Relaxed structures from a DFT study of Li on Zn's site next to Sn on Ga's site in InGaZnO4 (P2/m)

They can include metastable forms and reference structures, such as a clean host or a free molecule. Learned potentials proposed many of the starting structures, and made any amorphous part.

A periodic cell (Ga47In48LiO192SnZn47), relaxed in r2SCAN:
336
Lattice="17.2743 0 0 -1.7533 0 -17.1954 -7.7605 13.1835 8.5977" pbc="T T T"
O 2.974 0.002 -16.166
O 8.729 -0.001 -16.171
O 14.485 0.01 -16.164
Ga 2.056 1.646 -15.972
Ga 7.816 1.648 -15.96
Ga 13.567 1.655 -15.964
Zn -0.813 0.005 -15.888
Zn 4.95 0.005 -15.878
Zn 10.701 0.003 -15.888
O 2.046 1.645 -14.031
O 7.816 1.643 -14.026
O 13.565 1.652 -14.023
O -0.856 0.002 -13.908
O 4.911 0.014 -13.9
O 10.664 -0.001 -13.909
O -0.856 3.297 -13.908
O 4.893 3.292 -13.92
O 10.648 3.297 -13.898
In 3.007 0.005 -12.897
In 8.761 0.004 -12.896
In 14.516 0.006 -12.895
In 0.122 1.649 -12.898
In 5.892 1.666 -12.868
In 11.633 1.652 -12.894
In -2.759 3.298 -12.895
In 2.999 3.289 -12.918
In 8.742 3.295 -12.862
In 0.122 4.944 -12.898
In 5.897 4.922 -12.9
In 11.634 4.942 -12.896
O 1.102 0.004 -11.888
O 12.617 0.003 -11.886
O 1.104 3.298 -11.89
O 6.852 3.304 -11.886
O 12.616 3.298 -11.883
O -4.658 6.588 -11.885
O 1.107 6.591 -11.891
O 6.858 6.594 -11.9
O 9.716 1.642 -11.768
O -1.806 1.651 -11.771
O 3.945 1.654 -11.771
O -1.805 4.944 -11.77
O 3.945 4.947 -11.796
O 9.712 4.954 -11.77
O -1.806 8.236 -11.77
O 3.956 8.233 -11.776
O 9.706 8.235 -11.77
Li 6.841 3.248 -9.963
Zn 1.065 0.003 -9.906
Zn 6.813 0.029 -9.903
Zn 12.574 0.002 -9.905
Zn 1.055 3.292 -9.909
Zn 12.569 3.297 -9.901
Ga 3.914 4.943 -9.896
Zn -4.701 6.588 -9.905
Zn 1.051 6.595 -9.911
Zn 6.833 6.606 -9.948
Zn -4.697 9.889 -9.904
Zn 1.061 9.887 -9.904
Zn 6.82 9.893 -9.91
Ga -1.812 1.649 -9.829
Ga 3.97 1.651 -9.832
Ga 9.702 1.664 -9.824
Ga -1.81 4.944 -9.828
Ga 9.698 4.921 -9.83
Ga -1.812 8.241 -9.829
Ga 3.953 8.237 -9.839
Ga 9.711 8.236 -9.83
O 3.036 0.006 -9.621
O 8.795 0.005 -9.621
O 14.553 0.001 -9.631
O -2.723 3.297 -9.629
O 3.034 3.299 -9.627
O 8.816 3.295 -9.592
O -2.722 6.592 -9.628
O 3.031 6.593 -9.626
O 8.796 6.588 -9.613
O -2.721 9.889 -9.629
O 3.041 9.882 -9.623
O 8.794 9.885 -9.625
O 0.036 1.646 -9.522
O 5.787 1.64 -9.476
O 11.56 1.646 -9.516
O 0.04 4.944 -9.521
O 11.553 4.947 -9.51
O 5.757 4.973 -9.499
O -5.715 8.24 -9.523
O 0.037 8.241 -9.522
O 5.799 8.242 -9.512
O -5.718 11.537 -9.521
O 0.041 11.534 -9.525
O 5.8 11.538 -9.521
O -1.805 1.646 -7.672
O -1.802 4.945 -7.672
O -1.803 8.245 -7.673
O 3.964 8.238 -7.662
O 9.737 8.263 -7.669
O -7.55 11.543 -7.673
O -1.794 11.54 -7.673
O 3.962 11.537 -7.674
O 0.96 0 -7.563
O 9.744 1.615 -7.647
O 3.94 1.653 -7.641
O 0.939 3.291 -7.565
O 12.486 3.295 -7.564
O 3.843 4.943 -7.628
O 9.73 4.959 -7.638
O -4.787 6.598 -7.564
O 0.944 6.599 -7.565
O 6.782 6.678 -7.551
O -4.786 9.895 -7.569
O 0.965 9.889 -7.57
O 6.731 9.916 -7.562
O 6.775 3.219 -7.502
Ga 0.039 1.639 -7.364
Ga 5.804 1.595 -7.418
Ga 11.585 1.64 -7.368
Ga 0.042 4.945 -7.363
Sn 5.81 4.936 -7.418
Ga 11.579 4.946 -7.368
Ga -5.69 8.248 -7.367
Ga 0.04 8.25 -7.365
Ga 5.806 8.299 -7.354
Ga -5.701 11.541 -7.368
Ga 0.053 11.539 -7.368
Ga 5.808 11.556 -7.365
Zn -2.817 3.296 -7.288
Zn 2.885 3.253 -7.267
Zn 8.754 3.272 -7.333
Zn -2.815 6.595 -7.288
Zn 2.891 6.636 -7.269
Zn 8.768 6.618 -7.269
Zn -2.813 9.897 -7.288
Zn 2.938 9.895 -7.29
Zn 8.708 9.901 -7.287
O 0.048 1.646 -5.421
O 5.803 1.638 -5.434
O 11.583 1.646 -5.422
O 0.052 4.945 -5.421
O 11.578 4.947 -5.422
O 5.807 4.961 -5.387
O -5.703 8.245 -5.424
O 0.05 8.244 -5.424
O 5.81 8.243 -5.414
O -5.706 11.539 -5.426
O 0.053 11.536 -5.427
O 5.806 11.541 -5.424
O 2.897 3.304 -5.287
O 8.664 3.297 -5.319
O 14.423 3.296 -5.306
O -2.853 6.596 -5.307
O 2.902 6.593 -5.29
O 8.651 6.6 -5.293
O -2.855 9.894 -5.307
O 2.903 9.888 -5.309
O 8.661 9.89 -5.306
In 3.884 1.642 -4.31
In 9.645 1.645 -4.311
In 15.394 1.646 -4.294
In 0.992 3.292 -4.287
In 6.773 3.268 -4.288
In 12.52 3.296 -4.294
In -1.88 4.946 -4.295
In 9.642 4.94 -4.308
In -4.755 6.594 -4.296
In 0.992 6.598 -4.291
In -1.881 8.245 -4.295
In 3.877 8.246 -4.288
In 9.645 8.247 -4.292
In -4.755 9.894 -4.295
In 0.999 9.893 -4.295
In 6.76 9.9 -4.294
In -7.634 11.541 -4.299
In -1.877 11.544 -4.296
In 3.877 11.54 -4.295
In 3.854 4.945 -4.246
In 6.771 6.613 -4.24
O -0.906 3.296 -3.282
O 4.865 3.295 -3.29
O 10.615 3.294 -3.291
O -0.906 6.595 -3.285
O 4.855 6.595 -3.274
O 10.614 6.592 -3.289
O -6.657 9.894 -3.286
O -0.903 9.89 -3.288
O 4.858 9.892 -3.284
O -0.898 13.18 -3.285
O 1.952 1.646 -3.17
O 7.716 1.635 -3.172
O 13.47 1.646 -3.169
O 1.933 4.947 -3.157
O 7.706 4.936 -3.172
O 13.469 4.946 -3.17
O -3.809 8.243 -3.171
O 1.948 8.243 -3.167
O 7.716 8.259 -3.158
O -3.808 11.541 -3.17
O 1.95 11.537 -3.171
O 7.71 11.541 -3.172
Zn 10.575 0 -1.307
Zn 16.332 0.004 -1.306
Zn -0.945 3.297 -1.301
Zn 4.819 3.29 -1.304
Zn 10.575 3.293 -1.308
Zn -0.945 6.594 -1.303
Zn 4.817 6.595 -1.288
Zn 10.577 6.592 -1.308
Zn -0.943 9.893 -1.307
Zn 4.815 9.894 -1.303
Zn 10.579 9.894 -1.304
Ga 1.947 1.646 -1.23
Ga 7.711 1.641 -1.228
Ga 13.463 1.649 -1.227
Ga 1.94 4.945 -1.214
Ga 7.71 4.939 -1.226
Ga 13.463 4.943 -1.228
Ga -3.809 8.243 -1.228
Ga 1.943 8.245 -1.225
Ga 7.71 8.246 -1.215
Ga -3.807 11.543 -1.227
Ga 1.944 11.544 -1.227
Ga 7.708 11.54 -1.229
O 1.031 3.293 -1.028
O 6.795 3.291 -1.037
O 12.551 3.296 -1.035
O 1.03 6.596 -1.025
O 6.798 6.593 -1.042
O 12.553 6.593 -1.031
O -4.721 9.892 -1.031
O 1.033 9.892 -1.03
O 6.793 9.893 -1.025
O 3.797 1.645 -0.925
O 9.559 1.646 -0.928
O 15.311 1.649 -0.921
O -1.963 4.945 -0.921
O 3.794 4.941 -0.932
O 9.558 4.945 -0.93
O -1.961 8.242 -0.925
O 3.794 8.243 -0.923
O 9.56 8.244 -0.922
O -1.96 11.538 -0.922
O 3.795 11.538 -0.925
O 9.556 11.539 -0.925
O 1.96 1.649 0.921
O 7.722 1.647 0.915
O 13.472 1.652 0.925
O 1.958 4.944 0.918
O 7.72 4.941 0.913
O 13.473 4.94 0.925
O -3.798 8.241 0.923
O 1.96 8.238 0.924
O 7.719 8.238 0.921
O -3.799 11.533 0.927
O 1.965 11.525 0.926
O 7.72 11.535 0.925
O -1.037 3.299 1.03
O 4.721 3.295 1.022
O 10.48 3.295 1.019
O -1.038 6.59 1.032
O 4.724 6.591 1.023
O 10.483 6.593 1.023
O -1.033 9.877 1.032
O 4.724 9.887 1.028
O 10.482 9.89 1.03
O 4.732 13.175 1.033
O -1.023 13.147 1.055
Ga -1.953 4.944 1.231
Ga 3.808 4.941 1.223
Ga 9.572 4.943 1.226
Ga -1.951 8.236 1.231
Ga 3.808 8.241 1.224
Ga 9.572 8.24 1.224
Ga -1.95 11.518 1.229
Ga 3.81 11.534 1.23
Ga 9.567 11.534 1.232
Zn 0.938 3.294 1.307
Zn 6.701 3.291 1.302
Zn 12.449 3.296 1.32
Zn 0.937 6.593 1.307
Zn 6.703 6.586 1.306
Zn 12.458 6.592 1.303
Zn -4.817 9.887 1.308
Zn 0.94 9.886 1.309
Zn 6.699 9.89 1.303
Zn -4.824 13.176 1.306
Zn 0.946 13.17 1.308
Zn 6.7 13.179 1.311
O -1.955 4.943 3.172
O 3.801 4.944 3.161
O 9.573 4.95 3.16
O -1.953 8.236 3.173
O 3.807 8.24 3.165
O 9.566 8.24 3.165
O -1.958 11.52 3.175
O 3.809 11.532 3.173
O 9.564 11.532 3.174
O 0.899 6.591 3.287
O 6.664 6.58 3.283
O 12.421 6.594 3.283
O -4.86 9.884 3.29
O 0.901 9.884 3.291
O 6.658 9.886 3.284
O -4.864 13.176 3.29
O 0.905 13.176 3.292
O 6.661 13.18 3.292
In -1.005 6.59 4.299
In 4.756 6.593 4.275
In 10.518 6.589 4.285
In -3.881 8.237 4.301
In 1.876 8.238 4.298
In 7.636 8.236 4.282
In -1.003 9.884 4.301
In 4.757 9.887 4.296
In 10.514 9.885 4.299
In -3.882 11.531 4.301
In 1.878 11.533 4.303
In 7.636 11.533 4.3
In -6.76 13.181 4.303
In -1.004 13.176 4.284
In 4.759 13.181 4.302
O -2.906 9.883 5.313
O 2.858 9.882 5.311
O 8.61 9.88 5.307
O -2.903 13.18 5.308
O 2.858 13.181 5.309
O 8.613 13.181 5.312
O -5.813 11.531 5.429
O -0.053 11.532 5.424
O 5.707 11.529 5.427
Zn -2.941 13.182 7.287
Ga -5.813 11.535 7.369
Ga -0.054 11.536 7.365
Ga 5.704 11.535 7.368
O -6.727 13.182 7.569
O -0.968 13.181 7.566
O 4.792 13.182 7.568
